Relaxed crystal structures

La2TiO5 (P21/m), relaxed in r2SCAN:
{"group": "P2_1/m", "cell": {"a": 6.267, "b": 3.9, "c": 11.662, "beta": 119.95}, "sites": [["La", "2e", 0.245, 0.25, 0.8484], ["La", "2e", 0.259, 0.25, 0.514], ["Ti", "2e", 0.3427, 0.25, 0.2105], ["O", "2e", -0.0033, 0.75, 0.3898], ["O", "2e", 0.0191, 0.25, 0.1504], ["O", "2e", 0.4847, 0.25, 0.0954], ["O", "2e", 0.4866, 0.25, 0.3955], ["O", "2e", 0.4379, 0.75, 0.2338]]}

Sr3TiO5 (C2), relaxed in r2SCAN:
{"group": "C2", "cell": {"a": 13.132, "b": 3.865, "c": 11.656, "beta": 117.59}, "sites": [["Sr", "4c", 0.1122, 0.5093, 0.9528], ["Sr", "4c", 0.3366, 0.517, 0.297], ["Sr", "4c", 0.1072, 0.4979, 0.4043], ["Ti", "4c", 0.1161, 0.0086, 0.1861], ["O", "2a", 0, 0.011, 0], ["O", "4c", 0.1146, 0.5083, 0.1814], ["O", "4c", 0.2322, 0.0183, 0.3684], ["O", "4c", 0.2406, 0.0035, 0.1285], ["O", "4c", 0.9896, 0.0007, 0.2301], ["O", "2b", 0, 0.1963, 0.5]]}

Sr7Ti2O11 (C2/m), relaxed in r2SCAN:
{"group": "C2/m", "cell": {"a": 12.963, "b": 3.828, "c": 12.745, "beta": 109.84}, "sites": [["Sr", "2a", 0, 0, 0], ["Sr", "4i", 0.3205, 0, 0.1336], ["Sr", "4i", 0.3553, 0, 0.4604], ["Sr", "4i", 0.3687, 0, 0.7522], ["Ti", "4i", 0.0171, 0, 0.6626], ["O", "2c", 0, 0, 0.5], ["O", "4i", 0.0202, 0, 0.8169], ["O", "4i", 0.1529, 0, 0.3895], ["O", "4i", 0.1723, 0, 0.7016], ["O", "4i", 0.3472, 0, 0.9455], ["O", "4i", 0.4867, 0, 0.3418]]}

Sr7Ti2O11 (I4/mmm), relaxed in r2SCAN:
{"group": "I4/mmm", "cell": {"a": 3.829, "c": 40.638}, "sites": [["Sr", "2a", 0, 0, 0], ["O", "2b", 0, 0, 0.5], ["O", "4e", 0, 0, 0.0603], ["Sr", "4e", 0, 0, 0.4367], ["Ti", "4e", 0, 0, 0.1096], ["O", "8g", 0, 0.5, 0.1096], ["O", "4e", 0, 0, 0.1589], ["Sr", "4e", 0, 0, 0.3443], ["Sr", "4e", 0, 0, 0.2194], ["O", "4e", 0, 0, 0.2814]]}
